Relaxed surfaces of GaCr4 (R-3m)

Miller indices refer to the conventional cell with roughly a = 4.2 Å, c = 12.9 Å. A slab's termination, or an adsorbate's site, needn't be the most stable one. Unless it was free, the lattice is the bulk crystal's, which may come from another functional.

A (11-20) slab (40 Cr and 10 Ga atoms), relaxed in r2SCAN:
50
Lattice="7.2916 0 0 -2.4305 8.5991 0 0 0 22.6996" pbc="T T F"
Ga 3.646 0 7.067
Cr 1.229 0.92 7.094
Cr 1.201 3.38 7.094
Ga -1.215 4.3 7.067
Cr 3.66 5.219 7.094
Cr 3.632 7.68 7.094
Cr 6.066 1.643 7.158
Cr 3.656 2.657 7.158
Cr 1.205 5.942 7.158
Cr -1.205 6.956 7.158
Ga 0 0 9.221
Cr 4.856 0.897 9.247
Cr 2.436 1.656 9.229
Cr -0.006 2.644 9.229
Cr 4.866 3.402 9.247
Ga 2.431 4.3 9.221
Cr -0.005 5.197 9.247
Cr 4.867 5.955 9.229
Cr 2.425 6.943 9.229
Cr 0.005 7.702 9.247
Ga 3.646 0 11.35
Cr 1.206 0.907 11.35
Cr 6.08 1.658 11.35
Cr 3.642 2.642 11.35
Cr 1.225 3.392 11.35
Ga -1.215 4.3 11.35
Cr 3.637 5.207 11.35
Cr 1.219 5.957 11.35
Cr -1.219 6.941 11.35
Cr 3.655 7.692 11.35
Ga 0 0 13.478
Cr 4.856 0.897 13.452
Cr 2.436 1.656 13.471
Cr -0.006 2.644 13.471
Cr 4.866 3.402 13.452
Ga 2.431 4.3 13.478
Cr -0.005 5.197 13.452
Cr 4.867 5.955 13.471
Cr 2.425 6.943 13.471
Cr 0.005 7.702 13.452
Cr 6.066 1.643 15.542
Cr 3.656 2.657 15.542
Cr 1.205 5.942 15.542
Cr -1.205 6.956 15.542
Ga 3.646 0 15.633
Cr 1.229 0.92 15.606
Cr 1.201 3.38 15.606
Ga -1.215 4.3 15.633
Cr 3.66 5.219 15.606
Cr 3.632 7.68 15.606

A (01-15) slab (40 Cr and 10 Ga atoms), relaxed in r2SCAN:
50
Lattice="4.2098 0 0 0 14.8873 0 0 0 22.7932" pbc="T T F"
Cr 2.105 2.987 7.127
Ga 0 4.481 7.115
Cr 0 7.379 7.113
Cr 0 10.431 7.127
Ga 2.105 11.925 7.115
Cr 2.105 14.823 7.113
Cr 0 1.528 7.239
Cr 2.105 5.961 7.2
Cr 2.105 8.972 7.239
Cr 0 13.405 7.2
Cr 2.105 4.436 9.221
Cr 2.105 7.417 9.243
Cr 0 11.88 9.221
Cr 0 14.861 9.243
Ga 2.105 1.493 9.28
Cr 0 3.009 9.327
Cr 0 5.985 9.347
Ga 0 8.936 9.28
Cr 2.105 10.453 9.327
Cr 2.105 13.429 9.347
Cr 0 1.454 11.345
Cr 2.105 8.898 11.345
Cr 2.105 0.033 11.435
Cr 2.105 3.02 11.449
Cr 0 4.441 11.359
Ga 2.105 5.959 11.397
Cr 0 7.477 11.435
Cr 0 10.464 11.449
Cr 2.105 11.885 11.359
Ga 0 13.403 11.397
Cr 0 5.933 13.446
Cr 2.105 13.376 13.446
Cr 2.105 1.465 13.466
Ga 0 2.982 13.513
Cr 0 8.909 13.466
Ga 2.105 10.425 13.513
Cr 0 0.038 13.572
Cr 2.105 4.501 13.55
Cr 2.105 7.482 13.572
Cr 0 11.944 13.55
Cr 2.105 2.946 15.554
Cr 2.105 5.957 15.593
Cr 0 10.39 15.554
Cr 0 13.401 15.593
Cr 0 1.487 15.667
Cr 0 4.539 15.681
Ga 0 7.437 15.679
Cr 2.105 8.931 15.667
Cr 2.105 11.983 15.681
Ga 2.105 14.88 15.679

A (10-14) slab (40 Cr and 10 Ga atoms), relaxed in r2SCAN:
50
Lattice="4.2098 0 0 0 12.9794 0 0 0 25.8111" pbc="T T F"
Cr 2.105 0.2 7.049
Cr 2.105 6.69 7.049
Cr 0 4.594 7.575
Cr 0 11.083 7.575
Ga 2.105 2.671 8.032
Ga 2.105 9.161 8.032
Cr 0 0.736 8.433
Cr 0 7.226 8.433
Cr 2.105 5.109 8.969
Cr 2.105 11.599 8.969
Cr 0 3.038 9.558
Cr 0 9.528 9.558
Cr 2.105 0.973 10.026
Cr 2.105 7.463 10.026
Ga 0 5.479 10.483
Ga 0 11.969 10.483
Cr 2.105 3.447 10.923
Cr 2.105 9.937 10.923
Cr 0 1.395 11.413
Cr 0 7.885 11.413
Cr 2.105 5.772 11.965
Cr 2.105 12.262 11.965
Cr 0 3.715 12.473
Cr 0 10.205 12.473
Ga 2.105 1.703 12.906
Ga 2.105 8.193 12.906
Cr 0 6.18 13.338
Cr 0 12.67 13.338
Cr 2.105 4.124 13.846
Cr 2.105 10.613 13.846
Cr 0 2.011 14.399
Cr 0 8.5 14.399
Cr 2.105 6.449 14.888
Cr 2.105 12.938 14.888
Ga 0 4.416 15.328
Ga 0 10.906 15.328
Cr 2.105 2.433 15.785
Cr 2.105 8.923 15.785
Cr 0 0.367 16.253
Cr 0 6.857 16.253
Cr 2.105 4.787 16.842
Cr 2.105 11.276 16.842
Cr 0 2.669 17.378
Cr 0 9.159 17.378
Ga 2.105 0.735 17.779
Ga 2.105 7.224 17.779
Cr 0 5.302 18.236
Cr 0 11.792 18.236
Cr 2.105 3.206 18.762
Cr 2.105 9.695 18.762

A (10-11) slab (24 Cr and 6 Ga atoms), relaxed in r2SCAN with the first 10 atoms held:
30
Lattice="4.2098 0 0 0 8.936 0 0 0 24.0884" pbc="T T F"
Ga 2.105 0.992 10.648
Ga 0 5.46 10.648
Cr 0 2.924 11.365
Cr 2.105 7.392 11.365
Cr 0 0.454 12.063
Cr 2.105 4.922 12.063
Cr 2.105 2.521 12.742
Cr 0 6.989 12.742
Cr 2.105 0.051 13.44
Cr 0 4.519 13.44
Ga 0 0.175 7.169
Ga 2.105 4.643 7.169
Cr 2.105 1.998 7.809
Cr 0 6.466 7.809
Cr 0 3.979 8.463
Cr 2.105 8.447 8.463
Cr 0 1.589 9.227
Cr 2.105 6.057 9.227
Cr 2.105 3.57 9.92
Cr 0 8.038 9.92
Ga 0 1.97 14.152
Ga 2.105 6.438 14.152
Cr 2.105 3.855 14.887
Cr 0 8.323 14.887
Cr 2.105 1.387 15.663
Cr 0 5.855 15.663
Cr 0 3.391 16.37
Cr 2.105 7.859 16.37
Cr 0 0.786 17.039
Cr 2.105 5.254 17.039

A (20-25) slab (32 Cr and 8 Ga atoms), relaxed in r2SCAN:
40
Lattice="4.2098 0 0 -2.1049 10.5293 0 0 0 24.7646" pbc="T T F"
Cr 0 0.01 7.02
Cr 2.105 2.248 7.11
Cr 0 8.377 7.069
Ga 0 4.186 7.181
Cr 2.105 6.212 7.151
Ga 2.105 0.012 8.544
Cr 0 6.34 8.591
Cr 2.105 8.465 8.575
Cr 0 2.058 8.672
Cr 2.105 4.18 8.68
Cr 2.105 2.127 10.113
Cr 0 4.261 10.122
Ga 2.105 6.323 10.162
Cr 0 8.385 10.152
Cr 2.105 10.487 10.15
Cr 2.105 0.044 11.594
Ga 0 2.095 11.616
Cr 2.105 8.46 11.612
Cr 2.105 4.154 11.674
Cr 0 6.282 11.663
Cr 0 4.233 13.101
Cr 2.105 6.36 13.091
Ga 0 8.419 13.149
Cr 2.105 2.055 13.153
Cr 2.105 10.471 13.171
Cr 2.105 0.028 14.615
Cr 0 2.13 14.613
Ga 2.105 4.192 14.603
Cr 0 6.254 14.642
Cr 2.105 8.388 14.651
Cr 2.105 6.335 16.084
Cr 0 8.457 16.092
Cr 2.105 2.05 16.19
Cr 0 4.175 16.174
Ga 2.105 10.503 16.221
Cr 2.105 4.304 17.612
Ga 0 6.329 17.583
Cr 0 2.138 17.696
Cr 2.105 8.267 17.654
Cr 0 10.505 17.745

A (01-18) slab (56 Cr and 14 Ga atoms), relaxed in r2SCAN:
70
Lattice="4.2098 0 0 0 21.2609 0 0 0 24.602" pbc="T T F"
Ga 0 0.121 7.152
Cr 2.105 1.565 7.397
Cr 2.105 11.764 7.523
Cr 0 2.949 7.645
Cr 0 13.445 7.7
Cr 2.105 4.494 8.089
Cr 2.105 14.971 8.107
Cr 0 5.938 8.286
Cr 0 16.459 8.268
Ga 2.105 17.948 8.519
Ga 2.105 7.399 8.628
Cr 0 8.878 8.926
Cr 0 19.412 8.86
Cr 2.105 20.817 8.946
Cr 2.105 10.138 9.336
Cr 0 1.103 9.521
Cr 0 11.63 9.544
Cr 2.105 2.516 9.71
Cr 2.105 13.039 9.745
Ga 0 4.006 10.078
Ga 0 14.556 10.1
Cr 2.105 5.475 10.447
Cr 2.105 16.05 10.405
Cr 0 17.47 10.549
Cr 0 6.897 10.643
Cr 2.105 18.983 10.962
Cr 2.105 8.365 11.118
Cr 0 20.41 11.105
Cr 0 9.772 11.325
Ga 2.105 0.616 11.458
Ga 2.105 11.251 11.679
Cr 0 2.104 11.863
Cr 0 12.726 11.935
Cr 2.105 3.521 12.082
Cr 2.105 14.142 12.105
Cr 0 5.03 12.52
Cr 0 15.67 12.499
Cr 2.105 6.447 12.739
Cr 2.105 17.085 12.669
Ga 0 18.561 12.924
Ga 0 7.934 13.144
Cr 2.105 20.04 13.278
Cr 0 0.185 13.485
Cr 2.105 9.402 13.498
Cr 0 10.828 13.641
Cr 2.105 1.654 13.959
Cr 2.105 12.341 14.054
Cr 0 3.077 14.155
Cr 0 13.762 14.198
Ga 2.105 4.545 14.524
Ga 2.105 15.255 14.504
Cr 0 6.035 14.892
Cr 0 16.773 14.858
Cr 2.105 7.447 15.082
Cr 2.105 18.182 15.06
Cr 0 19.674 15.267
Cr 0 8.994 15.656
Cr 2.105 10.4 15.743
Cr 2.105 20.934 15.676
Ga 0 1.153 15.974
Ga 0 11.864 16.084
Cr 2.105 2.614 16.316
Cr 2.105 13.353 16.336
Cr 0 4.057 16.513
Cr 0 14.841 16.497
Cr 2.105 16.366 16.904
Cr 2.105 5.601 16.957
Cr 0 18.046 17.081
Cr 0 6.985 17.205
Ga 2.105 8.43 17.45
